Relaxed structures from a DFT study of Sn on Si's site at the double Shockley stacking fault (6,2) on (0001) in SiC (P63mc); 4H polytype

They can include metastable forms, forms that only their symmetry keeps from distorting, and reference structures, such as a clean host or a free molecule. Many lattices were held, and may come from another functional. Learned potentials proposed many of the starting structures, and made any amorphous part.

A periodic cell with the fault and a point defect at one site (144 C, 143 Si and 1 Sn atoms), relaxed in r2SCAN:
288
Lattice="9.2277 -5.3276 0 0 10.6552 0 -1.538 0.8879 30.1994" pbc="T T T"
Si 4.615 -2.664 0.013
Si 7.691 -2.664 0.014
Si 0 0 0.013
Si 3.077 0 0.013
Si 6.153 0 0.013
Si 1.539 2.664 0.013
Si 4.614 2.664 0.013
Si 7.689 2.663 0.014
Si 0.001 5.328 0.014
Si 3.076 5.329 0.014
Si 6.152 5.328 0.014
Si 1.538 7.991 0.013
C 4.615 -2.665 1.898
C 7.691 -2.665 1.899
C 0.001 -0.001 1.898
C 3.077 -0.001 1.898
C 6.153 -0.001 1.898
C 1.539 2.663 1.898
C 4.615 2.663 1.898
C 7.691 2.663 1.899
C 0.001 5.327 1.899
C 3.077 5.327 1.898
C 6.153 5.327 1.899
C 1.539 7.991 1.898
Si 7.691 -4.441 2.529
Si 3.077 -1.777 2.528
Si 6.153 -1.777 2.528
Si 1.539 0.887 2.528
Si 4.615 0.887 2.528
Si 7.691 0.887 2.529
Si 0.001 3.551 2.529
Si 3.077 3.551 2.528
Si 6.153 3.551 2.529
Si 1.539 6.215 2.529
Si 4.615 6.215 2.529
Si 0.001 8.879 2.528
C 7.691 -4.441 4.42
C 3.077 -1.777 4.419
C 6.153 -1.777 4.419
C 1.539 0.887 4.419
C 4.615 0.887 4.419
C 7.691 0.887 4.42
C 0.001 3.551 4.419
C 3.077 3.551 4.419
C 6.153 3.551 4.42
C 1.539 6.215 4.42
C 4.615 6.214 4.42
C 0.001 8.878 4.419
Si 4.615 -2.665 5.043
Si 7.691 -2.665 5.043
Si 0.001 -0.001 5.043
Si 3.077 -0.001 5.042
Si 6.153 -0.001 5.043
Si 1.539 2.663 5.043
Si 4.615 2.663 5.043
Si 7.691 2.663 5.043
Si 0.001 5.327 5.043
Si 3.077 5.327 5.043
Si 6.153 5.327 5.043
Si 1.539 7.991 5.043
C 4.614 -2.664 6.927
C 7.69 -2.664 6.927
C 0 -0.001 6.927
C 3.077 -0.001 6.927
C 6.152 -0.001 6.927
C 1.539 2.663 6.927
C 4.614 2.663 6.927
C 7.69 2.663 6.927
C 0.001 5.327 6.927
C 3.076 5.327 6.927
C 6.152 5.327 6.927
C 1.539 7.991 6.927
Si 6.152 -3.552 7.558
Si 1.539 -0.888 7.557
Si 4.614 -0.889 7.558
Si 7.69 -0.888 7.558
Si 0.001 1.775 7.557
Si 3.076 1.775 7.557
Si 6.152 1.775 7.558
Si 1.538 4.439 7.558
Si 4.614 4.439 7.558
Si 7.69 4.439 7.558
Si 0.001 7.103 7.558
Si 3.077 7.103 7.558
C 6.152 -3.553 9.449
C 1.538 -0.888 9.448
C 4.614 -0.889 9.449
C 7.69 -0.888 9.448
C 0.001 1.775 9.448
C 3.075 1.775 9.448
C 6.152 1.775 9.449
C 1.538 4.439 9.449
C 4.614 4.439 9.449
C 7.69 4.439 9.449
C 0 7.103 9.449
C 3.076 7.103 9.449
Si 4.614 -2.665 10.073
Si 7.691 -2.665 10.071
Si 0 -0.001 10.073
Si 3.076 -0.001 10.072
Si 6.152 -0.001 10.073
Si 1.538 2.663 10.073
Si 4.613 2.663 10.071
Si 7.69 2.663 10.073
Si 0 5.327 10.073
Si 3.076 5.327 10.073
Si 6.152 5.327 10.073
Si 1.538 7.992 10.071
C 4.615 -2.665 11.959
C 7.692 -2.665 11.955
C 0 -0.001 11.958
C 3.076 -0.001 11.958
C 6.153 -0.001 11.959
C 1.538 2.663 11.958
C 4.612 2.662 11.955
C 7.689 2.663 11.959
C 0 5.328 11.959
C 3.076 5.328 11.959
C 6.151 5.327 11.959
C 1.538 7.993 11.955
Si 7.69 -4.44 12.583
Si 3.076 -1.776 12.584
Si 6.155 -1.778 12.581
Si 1.538 0.887 12.585
Si 4.614 0.887 12.584
Si 7.69 0.887 12.586
Si 6.148 3.549 12.582
Si 0 3.551 12.583
Si 3.076 3.551 12.583
Si 1.538 6.219 12.582
Si 4.614 6.215 12.586
Si 0 8.879 12.584
C 3.078 -1.775 14.47
C 6.16 -1.781 14.465
C 1.539 0.887 14.472
C 4.614 0.886 14.47
C 7.69 0.887 14.474
C 6.145 3.547 14.465
C 0.002 3.551 14.47
C 3.075 3.551 14.47
C 1.539 6.223 14.465
C 4.614 6.215 14.474
C 7.691 6.213 14.47
C 0 8.88 14.47
Si 6.155 -3.555 15.098
Si 1.539 -0.888 15.098
Si 4.624 -0.895 15.085
Si 7.694 -0.89 15.098
Si 0.001 1.775 15.098
Si 3.076 1.775 15.098
Si 6.15 1.773 15.098
Si 4.611 4.438 15.098
Si 7.68 4.433 15.085
Si 1.539 4.45 15.085
Si 0 7.106 15.098
Si 3.077 7.106 15.098
C 1.538 -0.886 16.989
C 4.636 -0.901 16.961
C 7.697 -0.89 16.987
C 0.002 1.774 16.989
C 3.074 1.774 16.989
C 6.147 1.771 16.987
C 4.608 4.438 16.987
C 7.669 4.427 16.961
C 1.539 4.464 16.961
C -0.001 7.11 16.987
C 3.078 7.11 16.987
C 6.158 7.098 16.987
Si 4.623 -2.668 17.612
Si 7.693 -2.666 17.616
Si 3.108 -0.018 17.583
Si 6.16 -0.006 17.612
Si 1.538 2.7 17.583
Si 4.611 2.662 17.616
Si 7.681 2.659 17.612
Si 0.001 5.337 17.611
Si 3.076 5.337 17.612
Si 6.144 5.322 17.612
Si 1.539 7.995 17.616
Si -0.031 10.637 17.583
C 3.24 -0.095 19.437
C 1.538 2.853 19.437
C -0.164 10.561 19.437
C 7.697 -2.668 19.507
C 6.182 -0.01 19.503
C 7.665 2.644 19.503
C 4.606 2.659 19.506
C 6.122 5.317 19.503
C -0.006 5.359 19.503
C 3.082 5.359 19.503
C 1.538 8 19.506
C 4.638 7.971 19.503
Si 6.161 -1.781 20.134
Sn 1.538 0.888 20.134
Si 4.658 0.877 20.127
Si 7.69 0.888 20.132
Si 6.143 3.547 20.134
Si -0.013 3.597 20.127
Si 3.088 3.596 20.127
Si 1.538 6.226 20.134
Si 4.614 6.216 20.132
Si 7.645 6.205 20.128
Si -0.032 8.846 20.128
Si 3.108 8.846 20.128
C 7.691 -4.439 22.023
C 3.075 -1.774 22.023
C 6.152 -1.776 22.024
C 4.612 0.888 22.023
C 7.689 0.889 22.023
C 0.001 3.552 22.023
C 3.075 3.552 22.023
C 6.151 3.552 22.024
C 1.538 6.217 22.024
C 4.613 6.216 22.023
C 0 8.881 22.023
C 1.538 0.889 22.225
Si 6.151 -3.552 22.657
Si 4.614 -0.888 22.658
Si 7.689 -0.886 22.657
Si -0.017 1.786 22.701
Si 3.092 1.786 22.701
Si 6.152 1.776 22.657
Si 1.538 4.441 22.658
Si 4.614 4.441 22.657
Si 7.689 4.44 22.658
Si -0.001 7.103 22.657
Si 3.076 7.103 22.657
Si 1.538 9.748 22.701
C 6.15 -3.551 24.552
C 4.612 -0.886 24.554
C 7.688 -0.886 24.551
C -0.015 1.785 24.583
C 3.09 1.785 24.583
C 6.153 1.777 24.551
C 1.538 4.439 24.554
C 4.615 4.441 24.551
C 7.691 4.441 24.554
C -0.001 7.102 24.551
C 3.076 7.102 24.551
C 1.538 9.751 24.583
Si 6.151 -1.775 25.177
Si 1.538 0.888 25.183
Si 4.62 0.888 25.188
Si 7.69 0.888 25.177
Si -0.003 3.558 25.188
Si 3.079 3.558 25.188
Si 6.153 3.552 25.177
Si 1.538 6.215 25.177
Si 4.614 6.216 25.177
Si 7.683 6.216 25.189
Si -0.003 8.874 25.189
Si 3.079 8.874 25.189
C 3.08 -1.778 27.071
C 6.153 -1.776 27.064
C 1.538 0.888 27.069
C 4.618 0.886 27.071
C 7.69 0.888 27.064
C 0 3.556 27.071
C 3.076 3.556 27.071
C 6.151 3.551 27.064
C 1.538 6.217 27.064
C 4.614 6.216 27.064
C 7.687 6.214 27.071
C -0.003 8.878 27.071
Si 4.617 -2.665 27.699
Si 7.69 -2.663 27.698
Si -0.001 0 27.699
Si 3.077 0 27.699
Si 6.154 -0.001 27.699
Si 1.538 2.665 27.699
Si 4.614 2.664 27.698
Si 7.688 2.663 27.699
Si 0.001 5.33 27.699
Si 3.076 5.33 27.699
Si 6.15 5.326 27.699
Si 1.538 7.992 27.698
C 4.616 -2.664 29.59
C 7.691 -2.664 29.589
C 0 0 29.589
C 3.077 0 29.589
C 6.154 -0.001 29.59
C 1.539 2.664 29.589
C 4.614 2.664 29.589
C 7.689 2.663 29.59
C 0.001 5.329 29.59
C 3.076 5.329 29.59
C 6.151 5.327 29.59
C 1.539 7.992 29.589

A periodic cell with the fault and a point defect at one site (144 C, 143 Si and 1 Sn atoms), relaxed in r2SCAN:
288
Lattice="9.2277 -5.3276 0 0 10.6552 0 -1.538 0.8879 30.1994" pbc="T T T"
Si 4.624 -2.668 -0.002
Si 7.694 -2.666 0.002
Si 6.161 -0.006 -0.002
Si 4.612 2.662 0.002
Si 7.682 2.659 -0.002
Si 0.002 5.338 -0.002
Si 3.076 5.338 -0.002
Si 6.145 5.322 -0.003
Si 1.539 7.995 0.002
C 3.24 -0.094 1.821
C 1.539 2.851 1.822
C 9.066 5.234 1.822
C 7.701 -2.669 1.893
C 6.184 -0.011 1.888
C 7.666 2.643 1.888
C 4.606 2.658 1.893
C 6.123 5.316 1.887
C -0.004 5.359 1.887
C 3.083 5.36 1.888
C 1.539 8.002 1.893
C 4.641 7.971 1.888
Si 6.164 -1.782 2.523
Sn 1.54 0.888 2.53
Si 4.659 0.873 2.517
Si 7.691 0.888 2.523
Si 6.143 3.546 2.523
Si -0.007 3.597 2.518
Si 3.086 3.597 2.517
Si 1.539 6.227 2.523
Si 4.615 6.215 2.523
Si 7.647 6.2 2.518
Si -0.034 8.849 2.517
Si 3.112 8.849 2.517
C 3.08 -1.773 4.418
C 6.156 -1.778 4.419
C 4.614 0.884 4.418
C 7.691 0.888 4.42
C 0.006 3.553 4.418
C 3.073 3.553 4.418
C 6.15 3.55 4.419
C 1.539 6.219 4.419
C 4.615 6.216 4.42
C 7.692 6.211 4.418
C -0.002 8.883 4.418
C 1.539 0.888 4.623
Si 4.618 -2.664 5.047
Si 7.694 -2.665 5.044
Si 6.155 -0.002 5.047
Si 4.612 2.662 5.043
Si 7.688 2.664 5.047
Si 0.002 5.33 5.047
Si 3.076 5.331 5.047
Si 6.151 5.325 5.047
Si 1.539 7.995 5.043
Si 3.094 -0.01 5.094
Si 1.539 2.684 5.095
Si -0.016 10.645 5.095
C 4.617 -2.664 6.935
C 7.692 -2.665 6.933
C 6.154 -0.002 6.935
C 4.612 2.663 6.933
C 7.687 2.664 6.935
C 0.001 5.331 6.935
C 3.075 5.331 6.935
C 6.15 5.326 6.935
C 1.538 7.994 6.933
C 3.091 -0.008 6.968
C 1.538 2.681 6.968
C -0.014 10.647 6.969
Si 6.153 -3.553 7.566
Si 4.623 -0.893 7.582
Si 7.692 -0.887 7.566
Si -0.002 1.778 7.579
Si 3.078 1.778 7.579
Si 6.151 1.774 7.566
Si 4.612 4.44 7.566
Si 7.68 4.435 7.583
Si 1.538 4.451 7.583
Si -0.001 7.106 7.566
Si 3.077 7.106 7.566
Si 1.538 9.765 7.579
C 6.152 -3.552 9.46
C 1.537 -0.888 9.468
C 4.619 -0.89 9.47
C 7.691 -0.887 9.46
C -0.001 1.777 9.468
C 3.076 1.777 9.468
C 6.15 1.775 9.459
C 1.537 4.447 9.47
C 4.612 4.44 9.46
C 7.684 4.437 9.47
C -0.001 7.106 9.46
C 3.076 7.106 9.46
Si 4.615 -2.665 10.088
Si 7.689 -2.663 10.087
Si 3.077 -0.001 10.089
Si 6.154 0 10.088
Si 1.537 2.667 10.089
Si 4.614 2.665 10.087
Si 7.687 2.663 10.088
Si -0.001 5.331 10.088
Si 3.076 5.331 10.088
Si 6.149 5.328 10.088
Si 1.537 7.991 10.087
Si -0.003 10.655 10.089
C 4.613 -2.664 11.973
C 7.688 -2.663 11.972
C -0.001 0 11.974
C 3.076 0 11.974
C 6.153 0.001 11.973
C 1.537 2.665 11.974
C 4.614 2.665 11.972
C 7.689 2.663 11.973
C -0.002 5.329 11.973
C 3.076 5.329 11.973
C 6.15 5.329 11.973
C 1.537 7.991 11.972
Si 7.689 -4.439 12.599
Si 3.075 -1.776 12.599
Si 6.151 -1.775 12.599
Si 1.538 0.888 12.599
Si 4.614 0.889 12.599
Si 7.689 0.889 12.601
Si -0.001 3.553 12.599
Si 3.076 3.553 12.599
Si 6.152 3.552 12.599
Si 1.537 6.216 12.599
Si 4.613 6.216 12.601
Si -0.001 8.879 12.598
C 7.689 -4.439 14.484
C 3.075 -1.776 14.484
C 6.151 -1.775 14.485
C 1.537 0.888 14.484
C 4.613 0.889 14.484
C 7.689 0.888 14.486
C -0.001 3.552 14.484
C 3.076 3.552 14.484
C 6.151 3.552 14.485
C 1.537 6.216 14.485
C 4.613 6.216 14.486
C -0.001 8.879 14.484
Si 6.151 -3.551 15.11
Si 1.537 -0.888 15.11
Si 4.613 -0.887 15.11
Si 7.689 -0.888 15.11
Si -0.001 1.776 15.11
Si 3.075 1.776 15.11
Si 6.151 1.776 15.11
Si 1.537 4.44 15.11
Si 4.613 4.44 15.11
Si 7.689 4.44 15.11
Si 0 7.104 15.11
Si 3.075 7.104 15.11
C 6.152 -3.551 16.996
C 1.538 -0.888 16.996
C 4.613 -0.888 16.996
C 7.689 -0.888 16.996
C 0 1.776 16.996
C 3.076 1.776 16.996
C 6.151 1.776 16.996
C 1.538 4.44 16.996
C 4.614 4.44 16.996
C 7.69 4.44 16.996
C 0 7.104 16.996
C 3.075 7.104 16.996
Si 4.613 -2.663 17.621
Si 7.689 -2.663 17.622
Si 0 0 17.621
Si 3.075 0 17.621
Si 6.151 0 17.621
Si 1.538 2.664 17.621
Si 4.613 2.664 17.621
Si 7.689 2.664 17.621
Si 0 5.328 17.621
Si 3.075 5.328 17.621
Si 6.152 5.328 17.621
Si 1.538 7.992 17.621
C 4.613 -2.663 19.507
C 7.689 -2.663 19.507
C -0.001 0.001 19.507
C 3.075 0.001 19.506
C 6.151 0.001 19.507
C 1.537 2.665 19.507
C 4.613 2.665 19.507
C 7.689 2.665 19.507
C -0.001 5.328 19.506
C 3.075 5.328 19.507
C 6.151 5.329 19.506
C 1.537 7.992 19.507
Si 7.689 -4.439 20.132
Si 3.075 -1.775 20.132
Si 6.151 -1.775 20.132
Si 1.537 0.889 20.132
Si 4.613 0.889 20.132
Si 7.689 0.889 20.131
Si -0.001 3.553 20.132
Si 3.075 3.553 20.132
Si 6.151 3.553 20.132
Si 1.537 6.216 20.131
Si 4.613 6.216 20.131
Si -0.001 8.88 20.132
C 7.689 -4.439 22.017
C 3.075 -1.774 22.016
C 6.151 -1.775 22.017
C 1.537 0.889 22.017
C 4.613 0.889 22.016
C 7.689 0.889 22.016
C -0.001 3.553 22.017
C 3.075 3.553 22.017
C 6.151 3.553 22.016
C 1.537 6.216 22.016
C 4.613 6.216 22.016
C -0.001 8.881 22.017
Si 6.151 -3.551 22.647
Si 1.537 -0.887 22.647
Si 4.613 -0.887 22.647
Si 7.689 -0.887 22.647
Si -0.001 1.777 22.648
Si 3.075 1.777 22.647
Si 6.151 1.777 22.645
Si 1.537 4.441 22.648
Si 4.613 4.44 22.647
Si 7.689 4.441 22.648
Si -0.001 7.105 22.647
Si 3.075 7.105 22.645
C 6.151 -3.551 24.539
C 1.538 -0.887 24.539
C 4.614 -0.887 24.537
C 7.69 -0.887 24.539
C 0 1.777 24.54
C 3.076 1.777 24.539
C 6.152 1.777 24.533
C 1.538 4.441 24.539
C 4.613 4.44 24.537
C 7.689 4.44 24.539
C 0 7.105 24.537
C 3.076 7.104 24.533
Si 7.689 -4.439 25.163
Si 3.077 -1.777 25.159
Si 6.152 -1.775 25.163
Si 1.538 0.888 25.163
Si 4.616 0.889 25.159
Si 7.688 0.89 25.159
Si 0 3.553 25.163
Si 3.076 3.552 25.163
Si 6.151 3.55 25.159
Si 1.539 6.218 25.159
Si 4.612 6.217 25.159
Si 0 8.88 25.163
C 6.153 -1.776 27.048
C 1.541 0.887 27.05
C 4.619 0.888 27.042
C 7.688 0.892 27.043
C 6.15 3.548 27.043
C 0.001 3.555 27.05
C 3.076 3.552 27.049
C 1.541 6.22 27.043
C 4.61 6.216 27.043
C 7.688 6.214 27.05
C 0.001 8.88 27.049
C 3.079 8.875 27.043
Si 4.616 -2.666 27.679
Si 7.69 -2.663 27.68
Si 0.001 0 27.68
Si 3.087 -0.006 27.668
Si 6.156 0 27.679
Si 1.539 2.664 27.68
Si 4.613 2.662 27.679
Si 7.689 2.667 27.679
Si 0.001 5.339 27.668
Si 3.074 5.328 27.679
Si 6.143 5.322 27.668
Si 1.54 7.994 27.679
C 3.099 -0.013 29.548
C 6.131 5.315 29.548
C 0.001 5.353 29.548
C 7.693 -2.665 29.576
C 0.001 0.002 29.576
C 6.16 -0.001 29.573
C 1.537 2.663 29.576
C 4.61 2.658 29.573
C 7.688 2.671 29.573
C 3.07 5.326 29.573
C 1.542 7.999 29.573
C 4.62 7.986 29.573
Si 1.57 0.87 30.168
Si 0.001 3.587 30.168
Si 7.661 6.198 30.168

A periodic cell with the fault and a point defect at one site (144 C, 143 Si and 1 Sn atoms), relaxed in r2SCAN:
288
Lattice="9.2277 -5.3276 0 0 10.6552 0 -1.538 0.8879 30.1994" pbc="T T T"
Si 4.622 -2.668 0.003
Si 7.677 -2.62 -0.001
Sn 0.001 0 0.013
Si 3.121 -0.01 -0.001
Si 6.153 0 0.007
Si 7.66 2.631 0
Si 1.552 2.707 0
Si 4.607 2.66 0.003
Si 0.001 5.337 0.003
Si 3.077 5.328 0.007
Si 6.109 5.318 0
Si 1.57 7.959 -0.001
C 4.616 -2.664 1.894
C 7.692 -2.664 1.895
C 3.077 0 1.895
C 6.153 0 1.896
C 1.539 2.663 1.895
C 4.614 2.663 1.894
C 7.692 2.665 1.895
C 0.002 5.329 1.894
C 3.077 5.328 1.896
C 6.154 5.328 1.895
C 1.539 7.992 1.895
C 0.002 0 2.102
Si 3.078 -1.776 2.53
Si 6.153 -1.775 2.53
Si 4.616 0.888 2.53
Si 7.691 0.887 2.53
Si 0.001 3.553 2.53
Si 3.078 3.553 2.53
Si 6.153 3.552 2.53
Si 1.54 6.215 2.53
Si 4.614 6.216 2.53
Si 7.674 -4.429 2.575
Si 1.557 0.898 2.575
Si 0.002 8.859 2.575
C 3.076 -1.775 4.426
C 6.152 -1.774 4.424
C 4.617 0.888 4.424
C 7.691 0.886 4.424
C 0.002 3.55 4.426
C 3.079 3.553 4.424
C 6.155 3.553 4.426
C 1.54 6.214 4.424
C 4.614 6.216 4.424
C 7.676 -4.431 4.455
C 1.554 0.897 4.455
C 0.001 8.862 4.455
Si 4.615 -2.663 5.049
Si 6.153 0 5.049
Si 4.616 2.664 5.049
Si 0.002 5.327 5.049
Si 3.077 5.328 5.049
Si 7.688 -2.658 5.061
Si 0.001 0 5.055
Si 3.084 0 5.061
Si 1.543 2.67 5.061
Si 7.688 2.658 5.061
Si 6.146 5.328 5.061
Si 1.543 7.986 5.061
C 4.616 -2.664 6.936
C 7.691 -2.659 6.943
C 0.001 0 6.941
C 3.08 -0.002 6.943
C 6.153 0.001 6.936
C 1.539 2.669 6.943
C 4.614 2.664 6.936
C 7.687 2.662 6.943
C 0.001 5.329 6.936
C 3.077 5.328 6.936
C 6.149 5.326 6.943
C 1.542 7.99 6.943
Si 6.153 -3.551 7.57
Si 1.54 -0.888 7.571
Si 4.617 -0.889 7.571
Si 7.691 -0.885 7.571
Si 0.001 1.778 7.57
Si 3.077 1.776 7.57
Si 6.15 1.775 7.571
Si 1.538 4.443 7.571
Si 4.612 4.439 7.571
Si 7.689 4.44 7.57
Si 0.001 7.104 7.57
Si 3.079 7.103 7.571
C 6.152 -3.551 9.46
C 1.538 -0.888 9.461
C 4.615 -0.888 9.461
C 7.69 -0.886 9.461
C 0 1.776 9.461
C 3.076 1.776 9.461
C 6.151 1.776 9.461
C 1.538 4.442 9.461
C 4.613 4.439 9.461
C 7.69 4.44 9.461
C 0 7.104 9.46
C 3.078 7.103 9.461
Si 4.615 -2.664 10.085
Si 7.69 -2.663 10.084
Si 0 0 10.085
Si 3.077 0 10.084
Si 6.152 0 10.086
Si 1.538 2.665 10.084
Si 4.613 2.664 10.086
Si 7.69 2.664 10.084
Si 0 5.329 10.085
Si 3.076 5.328 10.086
Si 6.152 5.328 10.084
Si 1.539 7.992 10.084
C 4.615 -2.664 11.97
C 7.69 -2.663 11.97
C 0 0 11.97
C 3.077 0 11.97
C 6.152 0 11.971
C 1.538 2.664 11.97
C 4.614 2.664 11.971
C 7.69 2.664 11.969
C 0 5.328 11.971
C 3.076 5.328 11.971
C 6.152 5.328 11.97
C 1.539 7.992 11.97
Si 7.69 -4.439 12.596
Si 3.076 -1.776 12.596
Si 6.152 -1.776 12.596
Si 1.539 0.888 12.596
Si 4.614 0.888 12.596
Si 7.69 0.888 12.596
Si 0 3.552 12.596
Si 3.076 3.552 12.596
Si 6.152 3.552 12.596
Si 1.538 6.216 12.596
Si 4.615 6.216 12.596
Si 0 8.879 12.596
C 7.69 -4.44 14.482
C 3.076 -1.776 14.481
C 6.152 -1.776 14.482
C 1.538 0.888 14.481
C 4.614 0.888 14.482
C 7.69 0.888 14.482
C 0.001 3.552 14.482
C 3.076 3.552 14.482
C 6.152 3.552 14.481
C 1.538 6.216 14.482
C 4.615 6.216 14.482
C 0 8.879 14.481
Si 6.152 -3.552 15.107
Si 1.538 -0.888 15.107
Si 4.614 -0.888 15.107
Si 7.69 -0.888 15.107
Si 0 1.776 15.107
Si 3.076 1.776 15.107
Si 6.152 1.776 15.107
Si 1.538 4.44 15.107
Si 4.614 4.44 15.107
Si 7.69 4.44 15.107
Si 0 7.104 15.107
Si 3.076 7.104 15.107
C 6.152 -3.552 16.993
C 1.538 -0.888 16.993
C 4.614 -0.888 16.993
C 7.69 -0.888 16.993
C 0 1.776 16.993
C 3.076 1.776 16.993
C 6.152 1.776 16.993
C 1.538 4.44 16.993
C 4.614 4.44 16.993
C 7.69 4.44 16.993
C 0 7.104 16.993
C 3.076 7.104 16.993
Si 4.614 -2.664 17.618
Si 7.69 -2.664 17.619
Si 0 0 17.618
Si 3.076 0 17.618
Si 6.152 0 17.618
Si 1.538 2.664 17.618
Si 4.614 2.664 17.618
Si 7.69 2.664 17.618
Si 0 5.328 17.618
Si 3.076 5.328 17.618
Si 6.152 5.328 17.619
Si 1.538 7.992 17.618
C 4.613 -2.663 19.504
C 7.689 -2.663 19.504
C -0.001 0.001 19.504
C 3.075 0.001 19.503
C 6.151 0 19.503
C 1.537 2.665 19.504
C 4.614 2.665 19.503
C 7.689 2.665 19.504
C -0.001 5.328 19.503
C 3.076 5.329 19.503
C 6.151 5.329 19.504
C 1.537 7.993 19.503
Si 7.689 -4.439 20.13
Si 3.075 -1.775 20.127
Si 6.151 -1.775 20.129
Si 1.537 0.889 20.129
Si 4.613 0.889 20.127
Si 7.689 0.888 20.127
Si -0.001 3.552 20.129
Si 3.075 3.553 20.127
Si 6.151 3.553 20.129
Si 1.537 6.216 20.127
Si 4.613 6.217 20.129
Si -0.001 8.88 20.129
C 7.688 -4.439 22.015
C 3.074 -1.774 22.011
C 6.15 -1.775 22.015
C 1.536 0.89 22.015
C 4.612 0.889 22.011
C 7.688 0.888 22.011
C -0.001 3.553 22.015
C 3.075 3.553 22.011
C 6.151 3.553 22.015
C 1.536 6.217 22.011
C 4.613 6.217 22.015
C -0.002 8.88 22.015
Si 6.151 -3.551 22.646
Si 1.537 -0.887 22.644
Si 4.611 -0.886 22.641
Si 7.688 -0.886 22.644
Si -0.002 1.776 22.646
Si 3.076 1.778 22.642
Si 6.151 1.775 22.642
Si 1.538 4.441 22.642
Si 4.612 4.441 22.644
Si 7.689 4.442 22.646
Si -0.002 7.103 22.642
Si 3.073 7.106 22.641
C 6.151 -3.551 24.539
C 1.537 -0.887 24.534
C 4.609 -0.885 24.531
C 7.689 -0.887 24.534
C -0.001 1.777 24.539
C 3.078 1.779 24.531
C 6.152 1.773 24.531
C 1.541 4.442 24.531
C 4.613 4.441 24.534
C 7.689 4.441 24.54
C -0.001 7.1 24.531
C 3.072 7.107 24.531
Si 7.689 -4.439 25.172
Si 3.074 -1.774 25.16
Si 6.146 -1.771 25.153
Si 1.543 0.891 25.154
Si 4.613 0.889 25.157
Si 7.689 0.887 25.16
Si 6.15 3.546 25.154
Si 0.005 3.557 25.154
Si 3.077 3.553 25.16
Si 1.538 6.216 25.157
Si 4.607 6.219 25.153
Si 0 8.874 25.154
C 3.076 -1.775 27.048
C 6.142 -1.766 27.033
C 1.551 0.892 27.033
C 4.614 0.888 27.042
C 7.69 0.889 27.048
C 6.149 3.539 27.033
C 0.01 3.562 27.033
C 3.076 3.552 27.048
C 1.538 6.216 27.042
C 4.601 6.22 27.033
C 0.004 8.867 27.033
C 7.69 -4.439 27.074
Si 4.615 -2.664 27.677
Si 7.69 -2.626 27.653
Si 0.033 -0.018 27.653
Si 3.084 0 27.68
Si 6.15 0.007 27.68
Si 1.538 2.664 27.677
Si 4.61 2.659 27.68
Si 7.69 2.665 27.677
Si 0.004 5.335 27.68
Si 3.069 5.327 27.68
Si 6.12 5.31 27.653
Si 1.543 7.986 27.68
C 7.691 -2.474 29.512
C 0.165 -0.094 29.512
C 5.989 5.233 29.512
C 4.623 -2.668 29.575
C 3.107 -0.008 29.576
C 6.145 0.03 29.576
C 4.593 2.642 29.576
C 1.531 2.66 29.575
C 7.691 2.673 29.575
C 3.047 5.32 29.576
C 0.009 5.358 29.576
C 1.561 7.97 29.576
